Relaxed structures from a DFT study of the Al-terminated θ-CuAl2(110) / 6 atomic planes of rock-salt TiN(001) / Al-terminated θ-CuAl2(110) junction

They can include metastable forms and reference structures, such as a clean host or a free molecule. Learned potentials proposed many of the starting structures, and made any amorphous part.

The stack (Al104Cu62N72Ti72), relaxed in r2SCAN under constraints:
310
Lattice="8.3926 0 0 -4.0501 12.3561 0 0 0 49" pbc="T T F"
Al 7.065 2.415 6.5
Al 2.898 4.886 6.5
Al -1.269 7.357 6.5
Al 2.957 9.828 6.5
Al -1.21 12.3 6.5
Cu 2.869 2.415 7.248
Cu -1.298 4.886 7.248
Cu 2.928 7.357 7.248
Cu -1.24 9.828 7.248
Cu 2.986 12.3 7.248
Cu 4.953 1.179 7.256
Cu 0.786 3.65 7.256
Cu 5.011 6.122 7.256
Cu 0.844 8.593 7.256
Cu -3.323 11.064 7.256
Al 0.756 1.179 8.004
Al 4.982 3.65 8.004
Al 0.815 6.122 8.004
Al 5.04 8.593 8.004
Al 0.873 11.064 8.004
Al 3.511 1.125 9.357
Al 6.394 1.234 9.357
Al -0.656 3.596 9.357
Al 2.227 3.705 9.357
Al 3.57 6.067 9.357
Al -1.94 6.176 9.357
Al -0.597 8.538 9.357
Al 2.285 8.647 9.357
Al 3.628 11.01 9.357
Al -1.882 11.118 9.357
Al 0.756 1.179 10.711
Al 4.982 3.65 10.711
Al 0.815 6.122 10.711
Al 5.04 8.593 10.711
Al 0.873 11.064 10.711
Cu 2.87 2.439 11.432
Cu 0.753 3.63 11.434
Cu -3.345 11.024 11.428
Cu 4.978 1.195 11.474
Cu -1.315 4.831 11.484
Cu 5.007 6.116 11.469
Cu 2.936 7.399 11.474
Cu 0.881 8.643 11.468
Cu -1.226 9.827 11.453
Cu 2.982 12.274 11.48
Al -1.252 7.351 11.949
Al -1.224 12.309 11.939
Al 2.868 4.892 12
Al 7.094 2.36 12.349
Al 2.977 9.844 12.379
Al 1.398 2.344 13.52
Al 4.296 2.445 13.517
Al 0.051 0.004 13.557
Al 5.704 0.029 13.64
Al 0.147 4.966 13.571
Al 5.723 4.963 13.608
Al 1.527 7.335 13.585
Al 4.341 7.393 13.586
Al -2.69 9.841 13.557
Al 0.242 9.84 13.625
Al -1.21 7.394 14.519
Al -1.24 12.187 14.488
Al 2.886 5.044 14.571
Al 2.829 9.825 15.086
Al 7.066 2.464 15.15
Cu 2.863 2.087 15.505
Cu 0.819 3.684 15.641
Cu 4.933 3.68 15.618
Cu -1.301 5.087 15.725
Cu -1.245 9.844 15.673
Cu -3.349 11.222 15.699
Cu 0.846 11.243 15.737
Cu 2.965 7.265 15.796
Cu 0.802 8.458 15.768
Al 5.026 8.671 15.973
Al 0.8 1.39 16.579
Al 4.9 1.398 16.586
Al 4.963 5.944 16.618
Al 0.847 6 16.579
Al 2.967 12.11 16.562
Cu -1.314 7.577 16.849
Cu -1.229 12.119 16.821
Al 2.875 3.959 16.887
N 0.751 1.637 18.591
N 4.938 1.645 18.605
N 0.811 5.795 18.632
N 2.968 11.923 18.619
Ti 0.675 3.722 18.727
N 2.873 3.726 18.73
Ti 5.069 3.724 18.739
N 7.068 3.701 18.713
N 4.988 5.786 18.658
Ti -1.245 9.869 18.675
N 0.85 9.879 18.735
N 5.04 9.867 18.729
Ti -3.331 11.865 18.742
Ti 0.871 11.869 18.739
Ti 2.845 1.645 18.78
Ti 7.042 1.675 18.76
Ti -1.299 5.734 18.777
Ti 2.902 5.879 18.823
N -1.267 7.822 18.804
Ti 0.841 7.887 18.759
N 2.92 7.858 18.804
Ti 5.013 7.863 18.81
Ti 2.938 9.847 18.819
N -1.23 11.932 18.765
Ti 0.757 1.648 20.794
N 2.846 1.647 20.825
Ti 4.934 1.648 20.796
N 7.043 1.64 20.808
N 0.774 3.709 20.807
Ti 2.869 3.715 20.814
N 4.971 3.709 20.814
N -1.299 5.769 20.836
Ti 0.801 5.771 20.823
Ti 4.994 5.769 20.833
N 0.821 7.83 20.845
N -1.252 9.884 20.817
N 2.944 9.894 20.843
N -3.328 11.945 20.822
N 0.871 11.945 20.824
Ti 2.968 11.946 20.829
Ti 7.072 3.702 20.863
N 2.898 5.776 20.856
Ti -1.268 7.834 20.895
Ti 2.917 7.839 20.919
N 5.024 7.828 20.864
Ti 0.825 9.887 20.877
Ti 5.063 9.885 20.874
Ti -1.228 11.936 20.863
Ti 2.846 1.647 22.941
Ti 7.044 1.645 22.93
N 0.748 1.647 22.963
N 4.945 1.648 22.955
Ti 0.776 3.708 22.956
N 2.872 3.709 22.96
Ti 4.967 3.707 22.971
N 7.068 3.708 22.974
Ti -1.299 5.77 22.957
N 0.796 5.769 22.981
Ti 2.895 5.767 22.955
N 4.997 5.769 22.986
N -1.274 7.829 22.999
Ti 0.822 7.83 22.993
N 2.92 7.828 23.021
Ti 5.02 7.83 22.997
Ti -1.252 9.889 22.986
N 0.845 9.888 23.011
Ti 2.945 9.891 22.959
N 5.045 9.891 23.015
Ti -3.332 11.945 22.962
N -1.229 11.946 22.98
Ti 0.877 11.948 22.978
N 2.968 11.948 22.975
Ti 0.748 1.647 25.123
N 2.849 1.649 25.071
Ti 4.946 1.648 25.096
N 7.041 1.647 25.067
N 0.773 3.71 25.061
Ti 2.871 3.707 25.09
N 4.968 3.708 25.084
Ti 7.066 3.707 25.085
N -1.303 5.768 25.097
Ti 0.798 5.77 25.127
N 2.897 5.768 25.101
Ti 4.993 5.767 25.125
Ti -1.274 7.83 25.112
N 0.821 7.828 25.122
Ti 2.917 7.829 25.126
N 5.018 7.83 25.109
N -1.252 9.889 25.128
Ti 0.847 9.89 25.141
N 2.945 9.89 25.12
N -3.325 11.946 25.108
Ti -1.234 11.946 25.104
N 0.872 11.948 25.102
Ti 2.976 11.948 25.121
Ti 5.042 9.892 25.152
N 0.749 1.643 27.24
Ti 2.868 1.65 27.206
Ti 7.024 1.652 27.209
Ti 0.776 3.698 27.163
N 2.873 3.708 27.237
Ti 4.961 3.702 27.187
N 7.062 3.709 27.218
Ti -1.301 5.769 27.25
N 0.796 5.762 27.226
N 4.992 5.768 27.247
Ti 5.014 7.835 27.219
Ti 0.871 11.958 27.219
N 4.945 1.653 27.266
Ti 2.892 5.766 27.259
N -1.277 7.828 27.268
Ti 0.825 7.822 27.268
N 2.919 7.828 27.275
Ti -1.241 9.889 27.287
N 0.847 9.89 27.258
Ti 2.936 9.889 27.288
N 5.043 9.897 27.274
Ti -3.324 11.948 27.253
N -1.228 11.948 27.259
N 2.972 11.948 27.261
Ti 0.756 1.691 29.263
N 2.844 1.658 29.348
N 0.774 3.679 29.278
Ti 2.853 3.651 29.323
N 4.961 3.715 29.278
Ti 7.074 3.674 29.273
Ti 0.792 5.658 29.259
Ti 4.993 5.803 29.306
Ti -1.376 7.813 29.344
Ti 0.849 9.892 29.302
Ti 5.044 9.862 29.322
Ti -1.227 12.024 29.344
N 0.873 11.961 29.318
Ti 2.974 12.028 29.341
Ti 4.938 1.668 29.408
N 7.047 1.671 29.354
N -1.294 5.751 29.424
N 0.82 7.811 29.352
Ti 3.019 7.815 29.355
N 5.018 7.836 29.37
N 2.883 5.742 29.451
N -1.244 9.893 29.477
N 2.942 9.899 29.491
N -3.324 11.97 29.464
Cu 5.008 3.959 31.234
Al 0.819 7.578 31.195
Cu 0.873 11.772 31.262
Al 2.847 5.536 31.504
Al -1.269 5.591 31.465
Al -1.206 10.138 31.497
Al 2.894 10.145 31.503
Al -3.324 11.782 31.52
Al 7.059 2.862 32.108
Cu 2.847 0.292 32.347
Cu 2.892 3.076 32.313
Cu 0.728 4.267 32.284
Cu 7.043 0.312 32.385
Cu 4.938 1.69 32.41
Cu 4.995 6.447 32.358
Cu 2.876 7.851 32.442
Cu -1.24 7.855 32.464
Cu 0.831 9.449 32.578
Al 5.021 9.071 32.933
Al 0.865 1.71 32.997
Al 0.808 6.488 33.509
Al 4.903 4.139 33.564
Al 0.882 11.705 33.595
Al -2.012 11.5 34.442
Al 3.452 1.692 34.457
Al 6.384 1.692 34.527
Al -0.647 4.139 34.496
Al 2.165 4.195 34.499
Al -2.028 6.571 34.476
Al 3.546 6.564 34.511
Al 3.641 11.524 34.526
Al -0.603 9.087 34.565
Al 2.293 9.185 34.566
Al 0.714 1.682 35.703
Al 4.989 9.166 35.736
Al 4.942 4.173 36.135
Al 0.822 6.633 36.081
Al 0.864 11.571 36.144
Cu 4.916 1.697 36.63
Cu 2.81 2.882 36.615
Cu 0.755 4.127 36.61
Cu -1.317 5.41 36.614
Cu 5.006 6.694 36.599
Cu 2.938 7.894 36.649
Cu -1.287 10.331 36.609
Cu -3.341 11.609 36.603
Cu 7.036 0.501 36.655
Cu 0.821 9.086 36.651
Al 2.818 0.46 37.372
Al 7.043 2.932 37.372
Al 2.876 5.403 37.372
Al -1.291 7.874 37.372
Al 2.935 10.345 37.372
Al 5.573 0.406 38.726
Al 0.062 0.515 38.726
Al 1.406 2.877 38.726
Al 4.288 2.986 38.726
Al 5.631 5.348 38.726
Al 0.121 5.457 38.726
Al 1.464 7.82 38.726
Al 4.346 7.928 38.726
Al -2.703 10.291 38.726
Al 0.179 10.4 38.726
Al 2.818 0.46 40.08
Al 7.043 2.932 40.08
Al 2.876 5.403 40.08
Al -1.291 7.874 40.08
Al 2.935 10.345 40.08
Cu 7.014 0.46 40.828
Cu 4.93 1.696 40.835
Cu 2.847 2.932 40.828
Cu 0.763 4.167 40.835
Cu -1.32 5.403 40.828
Cu 4.989 6.638 40.835
Cu 2.905 7.874 40.828
Cu 0.822 9.11 40.835
Cu -1.262 10.345 40.828
Cu -3.345 11.581 40.835
Al 0.734 1.696 41.583
Al 4.96 4.167 41.583
Al 0.793 6.638 41.583
Al 5.018 9.11 41.583
Al 0.851 11.581 41.583

The stack (Al104Cu62N72Ti72), relaxed in r2SCAN under constraints:
310
Lattice="8.3926 0 0 -4.0501 12.3561 0 0 0 49" pbc="T T F"
Al 7.694 1.968 6.5
Al 3.527 4.439 6.5
Al -0.64 6.91 6.5
Al 3.585 9.382 6.5
Al -0.582 11.853 6.5
Cu 3.498 1.968 7.248
Cu -0.669 4.439 7.248
Cu 3.556 6.91 7.248
Cu -0.611 9.382 7.248
Cu 3.615 11.853 7.248
Cu 5.581 0.732 7.256
Cu 1.414 3.204 7.256
Cu 5.64 5.675 7.256
Cu 1.473 8.146 7.256
Cu -2.694 10.617 7.256
Al 1.385 0.732 8.004
Al 5.61 3.204 8.004
Al 1.443 5.675 8.004
Al 5.669 8.146 8.004
Al 1.502 10.617 8.004
Al 4.14 0.678 9.357
Al 7.023 0.787 9.357
Al -0.027 3.149 9.357
Al 2.855 3.258 9.357
Al 4.198 5.62 9.357
Al -1.312 5.729 9.357
Al 0.031 8.091 9.357
Al 2.914 8.2 9.357
Al 4.257 10.563 9.357
Al -1.253 10.672 9.357
Al 1.385 0.732 10.711
Al 5.61 3.204 10.711
Al 1.443 5.675 10.711
Al 5.669 8.146 10.711
Al 1.502 10.617 10.711
Cu -0.61 9.402 11.423
Cu -2.723 10.597 11.433
Cu 5.581 0.733 11.456
Cu 3.503 2.016 11.46
Cu 1.439 3.262 11.454
Cu -0.671 4.438 11.474
Cu 5.613 5.624 11.457
Cu 3.557 6.894 11.476
Cu 1.5 8.164 11.471
Cu 3.601 11.796 11.47
Al -0.651 6.922 11.927
Al 7.716 1.955 11.956
Al -0.605 11.856 11.988
Al 3.615 9.334 12.337
Al 3.526 4.458 12.366
Al -2.069 9.308 13.516
Al 0.816 9.431 13.504
Al -3.326 11.954 13.55
Al 2.078 1.96 13.55
Al 4.868 1.98 13.585
Al 0.841 4.472 13.627
Al 6.236 4.451 13.63
Al 2.233 7.015 13.64
Al 4.962 6.976 13.574
Al 2.235 11.938 13.581
Al -0.668 2.038 14.519
Al -0.649 6.789 14.472
Al -0.6 12.116 14.565
Al 3.535 4.489 15.086
Al 3.606 9.439 15.128
Cu -0.596 9.053 15.496
Cu -2.629 10.676 15.61
Cu 1.461 10.685 15.588
Cu 1.414 3.086 15.727
Cu 5.63 3.085 15.723
Cu -0.658 4.467 15.685
Cu 5.659 5.847 15.742
Cu 1.446 5.858 15.734
Cu 3.633 12.033 15.685
Al 3.567 6.769 16.537
Al 1.372 0.594 16.586
Al 5.616 0.595 16.581
Al 3.51 2.258 16.576
Al -2.655 8.392 16.566
Al 1.444 8.399 16.567
Cu -0.688 2.209 16.823
Cu -0.628 6.768 16.802
Al -0.579 10.958 16.844
N 1.398 0.435 18.624
N 5.596 0.433 18.632
N 3.521 2.503 18.615
Ti -0.654 4.536 18.563
N 3.564 6.584 18.597
N -2.701 8.647 18.572
N 1.485 8.654 18.582
Ti 1.394 2.547 18.728
Ti 5.649 2.545 18.738
N 1.44 4.538 18.716
N 5.645 4.534 18.718
Ti 1.462 6.525 18.727
Ti 5.666 6.526 18.722
N -0.63 6.591 18.746
Ti -0.606 8.66 18.748
Ti 3.59 8.68 18.733
Ti -2.782 10.718 18.716
N -0.577 10.731 18.694
Ti 1.62 10.723 18.731
N 3.615 10.703 18.69
Ti 7.686 0.375 18.756
Ti 3.504 0.472 18.798
N -0.675 2.484 18.758
Ti 3.544 4.534 18.76
Ti 1.398 0.423 20.798
N 3.496 0.432 20.827
Ti 5.593 0.424 20.8
N 7.691 0.425 20.808
N 1.42 2.483 20.803
Ti 3.518 2.493 20.814
N 5.62 2.482 20.804
N -0.654 4.539 20.781
Ti 1.421 4.54 20.849
N 3.542 4.544 20.791
Ti 5.663 4.541 20.85
Ti -0.632 6.582 20.839
N 1.469 6.6 20.796
Ti 3.567 6.593 20.799
N 5.663 6.6 20.794
N 3.59 8.648 20.786
Ti -2.693 8.657 20.774
N -0.606 8.654 20.8
Ti 1.48 8.657 20.773
N -2.679 10.717 20.784
Ti -0.583 10.727 20.79
N 1.519 10.718 20.789
Ti 3.618 10.711 20.838
Ti -0.674 2.497 20.852
N 1.395 0.425 22.948
Ti 3.493 0.425 22.919
Ti 7.691 0.425 22.926
Ti 1.422 2.483 22.937
Ti 5.614 2.483 22.933
Ti 3.542 4.542 22.931
Ti 1.473 6.599 22.918
N 3.566 6.6 22.946
Ti 5.659 6.599 22.918
N -2.703 8.657 22.93
Ti -0.605 8.657 22.933
N 1.492 8.658 22.932
Ti 3.59 8.653 22.925
Ti -2.676 10.72 22.918
N -0.581 10.719 22.933
Ti 1.515 10.72 22.918
N 5.594 0.425 22.951
N -0.677 2.484 22.96
N 3.519 2.482 22.955
Ti -0.654 4.544 22.976
N 1.442 4.541 22.972
N 5.643 4.542 22.972
N -0.631 6.6 22.953
N 3.615 10.718 22.951
N 3.59 8.659 25.035
N -2.679 10.719 25.039
N 1.515 10.719 25.038
Ti 1.395 0.424 25.091
N 3.492 0.423 25.06
Ti 5.591 0.424 25.095
N 7.689 0.424 25.066
Ti -0.678 2.483 25.076
N 1.42 2.483 25.078
Ti 3.516 2.479 25.093
N 5.614 2.482 25.075
N -0.654 4.543 25.094
Ti 1.443 4.544 25.096
N 3.542 4.542 25.061
Ti 5.64 4.543 25.095
Ti -0.63 6.603 25.073
N 1.469 6.602 25.074
Ti 3.566 6.602 25.088
N 5.664 6.601 25.073
Ti -2.71 8.657 25.075
N -0.605 8.661 25.058
Ti 1.499 8.657 25.076
Ti -0.582 10.718 25.063
Ti 3.615 10.722 25.066
Ti 3.59 8.665 27.143
N 1.395 0.422 27.206
Ti 3.488 0.42 27.216
N 5.588 0.422 27.203
Ti 7.692 0.42 27.214
N -0.68 2.477 27.19
Ti 1.419 2.488 27.233
N 3.517 2.486 27.206
Ti 5.613 2.488 27.228
Ti -0.651 4.535 27.231
N 1.444 4.548 27.236
N 5.639 4.548 27.23
Ti 3.538 4.551 27.185
N -0.63 6.604 27.218
Ti 1.458 6.605 27.238
N 3.567 6.611 27.225
Ti 5.676 6.606 27.238
N -2.704 8.658 27.208
Ti -0.606 8.665 27.178
N 1.492 8.658 27.21
Ti -2.663 10.713 27.159
N -0.582 10.721 27.219
Ti 1.497 10.713 27.158
N 3.614 10.719 27.207
Ti -0.69 2.437 29.239
Ti 3.61 10.689 29.244
Ti 1.368 0.348 29.266
N 3.492 0.427 29.316
Ti 5.612 0.355 29.251
Ti 3.524 2.554 29.268
N -0.655 4.541 29.326
Ti 1.548 4.562 29.308
N 3.544 4.58 29.335
Ti 5.54 4.558 29.29
Ti -0.631 6.618 29.282
Ti 3.57 6.633 29.284
Ti -2.752 8.721 29.287
N -0.606 8.66 29.269
Ti 1.544 8.722 29.288
N 3.591 8.68 29.263
N -2.685 10.708 29.292
Ti -0.583 10.679 29.32
N 1.518 10.713 29.292
N 7.686 0.389 29.421
N 1.418 2.472 29.403
N 5.612 2.476 29.39
N 1.475 6.627 29.461
N 5.661 6.621 29.457
Al 3.499 0.57 31.196
Al -0.66 4.316 31.177
Cu -0.605 8.504 31.216
Al 1.373 2.346 31.436
Al 5.663 2.35 31.435
Al 7.695 0.606 31.461
Al 1.479 6.921 31.488
Al 5.66 6.92 31.495
Cu 3.589 8.147 32.169
Cu 3.524 3.137 32.328
Cu -2.665 9.43 32.279
Cu 1.481 9.432 32.277
Cu -2.64 12.216 32.329
Cu 1.518 12.218 32.336
Cu 1.38 4.588 32.421
Cu 5.709 4.584 32.447
Cu -0.577 10.8 32.382
Cu -0.636 6.233 32.51
Al 3.543 5.74 32.93
Al 3.618 10.665 32.896
Al -0.635 3.247 33.51
Al -0.59 8.477 33.563
Al 3.479 0.902 33.68
Al 6.355 0.975 34.447
Al 2.203 8.291 34.438
Al 4.949 8.307 34.41
Al -2.101 10.801 34.419
Al 0.941 10.817 34.409
Al 0.725 0.994 34.494
Al 2.084 3.349 34.493
Al 4.914 3.374 34.457
Al 6.346 5.875 34.522
Al 0.823 5.961 34.52
Al 3.63 10.83 35.645
Al 3.53 5.943 35.69
Al -0.633 3.43 36.083
Al -0.596 8.362 36.125
Al 3.483 0.973 36.191
Cu 7.694 0.905 36.583
Cu 5.623 2.201 36.58
Cu 3.549 3.496 36.569
Cu 1.478 4.692 36.623
Cu -0.636 5.891 36.618
Cu 5.641 7.115 36.572
Cu 3.591 8.388 36.559
Cu 1.544 9.655 36.579
Cu -0.569 10.838 36.558
Cu -2.686 12.021 36.594
Al 1.421 2.197 37.337
Al 5.647 4.669 37.337
Al 1.48 7.14 37.337
Al -2.687 9.611 37.337
Al 1.538 12.082 37.337
Al 4.177 2.143 38.691
Al 7.059 2.252 38.691
Al 0.009 4.614 38.691
Al 2.892 4.723 38.691
Al 4.235 7.085 38.691
Al -1.275 7.194 38.691
Al 0.068 9.557 38.691
Al 2.95 9.665 38.691
Al 4.293 12.028 38.691
Al -1.217 12.137 38.691
Al 1.421 2.197 40.044
Al 5.647 4.669 40.044
Al 1.48 7.14 40.044
Al -2.687 9.611 40.044
Al 1.538 12.082 40.044
Cu 7.701 0.962 40.8
Cu 5.618 2.197 40.792
Cu 3.534 3.433 40.8
Cu 1.451 4.669 40.792
Cu -0.633 5.904 40.8
Cu 5.676 7.14 40.792
Cu 3.593 8.375 40.8
Cu 1.509 9.611 40.792
Cu -0.574 10.847 40.8
Cu -2.658 12.082 40.792
Al 3.505 0.962 41.548
Al -0.662 3.433 41.548
Al 3.563 5.904 41.548
Al -0.604 8.375 41.548
Al 3.622 10.847 41.548

The stack (Al104Cu62N72Ti72), relaxed in r2SCAN under constraints:
310
Lattice="8.3926 0 0 -4.0501 12.3561 0 0 0 49" pbc="T T F"
Al 7.694 1.968 6.5
Al 3.527 4.439 6.5
Al -0.64 6.91 6.5
Al 3.585 9.382 6.5
Al -0.582 11.853 6.5
Cu 3.498 1.968 7.248
Cu -0.669 4.439 7.248
Cu 3.556 6.91 7.248
Cu -0.611 9.382 7.248
Cu 3.615 11.853 7.248
Cu 5.581 0.732 7.256
Cu 1.414 3.204 7.256
Cu 5.64 5.675 7.256
Cu 1.473 8.146 7.256
Cu -2.694 10.617 7.256
Al 1.385 0.732 8.004
Al 5.61 3.204 8.004
Al 1.443 5.675 8.004
Al 5.669 8.146 8.004
Al 1.502 10.617 8.004
Al 4.14 0.678 9.357
Al 7.023 0.787 9.357
Al -0.027 3.149 9.357
Al 2.855 3.258 9.357
Al 4.198 5.62 9.357
Al -1.312 5.729 9.357
Al 0.031 8.091 9.357
Al 2.914 8.2 9.357
Al 4.257 10.563 9.357
Al -1.253 10.672 9.357
Al 1.385 0.732 10.711
Al 5.61 3.204 10.711
Al 1.443 5.675 10.711
Al 5.669 8.146 10.711
Al 1.502 10.617 10.711
Cu 5.62 5.623 11.447
Cu 1.469 8.155 11.446
Cu -2.672 10.645 11.433
Cu 3.62 11.837 11.435
Cu 5.556 0.705 11.467
Cu 3.496 1.972 11.482
Cu 1.439 3.246 11.462
Cu -0.667 4.449 11.464
Cu 3.551 6.857 11.459
Cu -0.605 9.447 11.46
Al 7.694 1.964 11.937
Al -0.661 6.933 11.952
Al 3.605 9.364 11.987
Al 3.533 4.409 12.334
Al -0.607 11.9 12.347
Al -2.032 9.292 13.546
Al 2.209 11.843 13.537
Al -3.279 11.941 13.546
Al 4.841 1.881 13.638
Al 2.125 1.961 13.633
Al 0.818 4.444 13.601
Al 6.226 4.368 13.602
Al 2.23 7.031 13.564
Al 4.966 6.964 13.552
Al 0.768 9.364 13.557
Al -0.64 2.012 14.491
Al -0.72 6.86 14.507
Al 3.644 9.385 14.574
Al 3.589 4.343 15.045
Al -0.594 11.786 15.129
Cu -0.681 4.376 15.622
Cu 1.442 5.926 15.582
Cu -2.701 10.514 15.62
Cu 1.534 10.54 15.588
Cu 3.651 12.048 15.558
Cu 5.632 5.766 15.685
Cu -0.602 9.171 15.709
Cu 5.652 2.972 15.766
Al 5.65 0.444 16.525
Al 3.487 2.042 16.517
Al 1.354 0.387 16.595
Al 1.39 3.745 16.598
Al 3.559 6.515 16.603
Al 5.679 8.224 16.575
Al 1.501 8.269 16.577
Cu -0.612 2.057 16.815
Cu -0.643 6.596 16.802
Cu 3.593 9.966 16.827
N 1.401 0.084 18.587
N 5.598 0.093 18.56
N 3.527 2.144 18.637
N 1.446 4.181 18.59
N 3.556 6.237 18.601
N -2.701 8.313 18.629
N 1.487 8.31 18.633
Ti 7.671 0.049 18.714
Ti 3.519 0.055 18.747
Ti 5.627 2.195 18.733
Ti -0.723 4.199 18.666
N 5.639 4.202 18.696
Ti 1.431 6.225 18.706
Ti 5.687 6.218 18.715
N -0.629 6.265 18.731
Ti -0.605 8.389 18.741
Ti -2.634 10.386 18.675
N -0.577 10.399 18.711
Ti 1.477 10.381 18.697
N 3.616 10.365 18.738
N -0.681 2.134 18.774
Ti 1.417 2.131 18.782
Ti 3.61 4.196 18.759
Ti 3.592 8.299 18.789
Ti 1.387 0.074 20.78
N 3.498 0.085 20.789
Ti 5.607 0.079 20.772
N 7.692 0.078 20.789
N 1.422 2.135 20.824
Ti 3.519 2.14 20.819
N 5.619 2.137 20.806
N -0.65 4.2 20.778
Ti 1.43 4.194 20.782
N 3.544 4.196 20.785
Ti 5.658 4.201 20.841
Ti -0.627 6.259 20.831
N 1.467 6.257 20.781
Ti 3.563 6.254 20.795
N 5.666 6.261 20.794
Ti -2.698 8.323 20.795
N -0.605 8.321 20.799
Ti 1.488 8.319 20.789
N 3.591 8.311 20.82
N -2.676 10.376 20.773
Ti -0.582 10.384 20.847
N 1.519 10.379 20.778
Ti 3.621 10.37 20.829
Ti -0.675 2.143 20.854
N 1.397 0.08 22.94
Ti 3.499 0.084 22.914
N 5.595 0.081 22.939
Ti 7.69 0.08 22.943
N -0.677 2.14 22.948
Ti 1.43 2.142 22.932
Ti 5.612 2.14 22.932
Ti -0.651 4.199 22.94
N 1.445 4.199 22.943
Ti 3.543 4.2 22.903
N -0.629 6.258 22.946
Ti 1.474 6.254 22.92
N 3.568 6.257 22.94
Ti 5.663 6.257 22.93
N -2.701 8.318 22.942
Ti -0.604 8.316 22.932
N 1.494 8.315 22.937
Ti 3.593 8.315 22.928
Ti -2.675 10.378 22.923
Ti 1.517 10.378 22.924
N 3.618 10.376 22.937
N 3.522 2.141 22.951
N 5.644 4.199 22.969
N -0.579 10.378 22.957
N -0.603 8.318 25.047
N 1.521 10.378 25.04
Ti 3.622 10.379 25.047
Ti 1.405 0.079 25.09
N 3.496 0.083 25.059
Ti 5.587 0.083 25.092
N 7.692 0.08 25.06
Ti -0.68 2.141 25.051
N 1.422 2.139 25.051
Ti 3.525 2.141 25.084
N 5.619 2.14 25.077
N -0.652 4.199 25.073
Ti 1.45 4.201 25.096
N 3.544 4.198 25.066
Ti 5.639 4.198 25.099
Ti -0.626 6.254 25.068
N 1.471 6.257 25.055
Ti 3.568 6.254 25.081
N 5.668 6.258 25.068
Ti -2.699 8.319 25.081
Ti 1.495 8.317 25.072
N 3.594 8.317 25.056
N -2.678 10.377 25.067
Ti -0.583 10.381 25.07
N 1.399 0.08 27.202
Ti 3.497 0.079 27.203
N 5.592 0.075 27.202
Ti 7.69 0.076 27.171
N -0.679 2.14 27.218
Ti 1.405 2.141 27.169
N 3.522 2.134 27.227
Ti 5.633 2.132 27.233
Ti -0.662 4.205 27.225
N 1.447 4.204 27.204
Ti 3.558 4.195 27.234
N 5.645 4.196 27.221
N -0.626 6.265 27.196
Ti 1.465 6.264 27.196
N 3.569 6.256 27.18
Ti 5.676 6.264 27.219
N -2.7 8.324 27.228
Ti -0.611 8.328 27.162
N 1.498 8.316 27.211
Ti 3.604 8.318 27.175
Ti -2.69 10.379 27.222
N -0.581 10.383 27.21
Ti 1.534 10.37 27.157
N 3.622 10.376 27.219
Ti 3.549 6.256 29.216
Ti 5.589 0.014 29.257
Ti 1.401 0.138 29.262
N 7.69 0.069 29.251
Ti -0.615 2.12 29.304
N 1.423 2.146 29.303
Ti 3.465 2.13 29.273
N -0.654 4.215 29.33
Ti 1.469 4.155 29.257
Ti 5.621 4.164 29.283
Ti -0.599 6.363 29.258
N 3.6 8.312 29.265
Ti -2.665 8.352 29.314
N -0.602 8.352 29.3
Ti 1.47 8.358 29.292
Ti -0.533 10.347 29.256
Ti 3.558 10.348 29.322
N 1.517 10.363 29.298
N 3.496 0.073 29.397
N 5.619 2.105 29.437
N 3.549 4.184 29.438
N 1.468 6.264 29.362
N 5.678 6.262 29.383
N -2.679 10.403 29.429
Cu 7.672 0.046 31.197
Al -0.63 4.452 31.197
Cu 3.583 7.946 31.181
Al 5.673 1.684 31.442
Al 3.552 4.513 31.429
Al 1.532 6.288 31.44
Al 5.624 6.284 31.424
Al -2.745 10.769 31.425
Al 3.497 0.024 31.47
Cu 1.506 11.349 32.238
Cu 1.392 0.987 32.26
Cu -0.603 7.169 32.278
Cu -0.639 2.384 32.423
Cu 1.436 3.864 32.382
Cu 5.669 3.928 32.406
Cu -2.715 8.555 32.396
Cu 1.52 8.599 32.353
Cu 3.578 10.06 32.409
Al -0.552 9.833 32.828
Al 3.45 2.355 32.977
Al 7.655 0.031 33.517
Al 3.588 7.525 33.48
Al -0.621 4.982 33.649
Al 4.861 0.081 34.424
Al 0.829 2.459 34.421
Al 6.242 2.458 34.447
Al 2.253 5.091 34.398
Al 0.767 7.453 34.439
Al 2.114 9.954 34.422
Al -1.951 12.306 34.447
Al 4.986 5.077 34.513
Al -2.044 7.385 34.477
Al 5.053 9.956 34.457
Al -0.624 9.952 35.624
Al 3.545 2.465 35.696
Al 7.683 0.021 36.077
Al 3.6 7.422 36.07
Al -0.681 4.98 36.161
Cu 3.487 0.022 36.555
Cu 1.434 1.294 36.556
Cu -0.662 2.502 36.569
Cu 5.603 3.678 36.59
Cu 3.531 4.913 36.561
Cu 1.459 6.205 36.556
Cu -0.612 7.509 36.559
Cu -2.682 8.719 36.591
Cu 3.585 9.896 36.578
Cu 1.487 11.115 36.554
Al 5.599 1.26 37.32
Al 1.432 3.732 37.32
Al 5.657 6.203 37.32
Al 1.49 8.674 37.32
Al -2.677 11.145 37.32
Al -0.039 1.206 38.674
Al 2.844 1.315 38.674
Al 4.187 3.677 38.674
Al 7.069 3.786 38.674
Al 0.02 6.148 38.674
Al 2.902 6.257 38.674
Al 4.245 8.62 38.674
Al -1.265 8.728 38.674
Al 0.078 11.091 38.674
Al 2.961 11.2 38.674
Al 5.599 1.26 40.027
Al 1.432 3.732 40.027
Al 5.657 6.203 40.027
Al 1.49 8.674 40.027
Al -2.677 11.145 40.027
Cu 3.486 0.025 40.783
Cu 1.403 1.26 40.776
Cu -0.681 2.496 40.783
Cu 5.628 3.732 40.776
Cu 3.545 4.967 40.783
Cu 1.461 6.203 40.776
Cu -0.622 7.438 40.783
Cu -2.706 8.674 40.776
Cu 3.603 9.91 40.783
Cu 1.52 11.145 40.776
Al 7.682 0.025 41.531
Al 3.515 2.496 41.531
Al -0.652 4.967 41.531
Al 3.574 7.438 41.531
Al -0.593 9.91 41.531
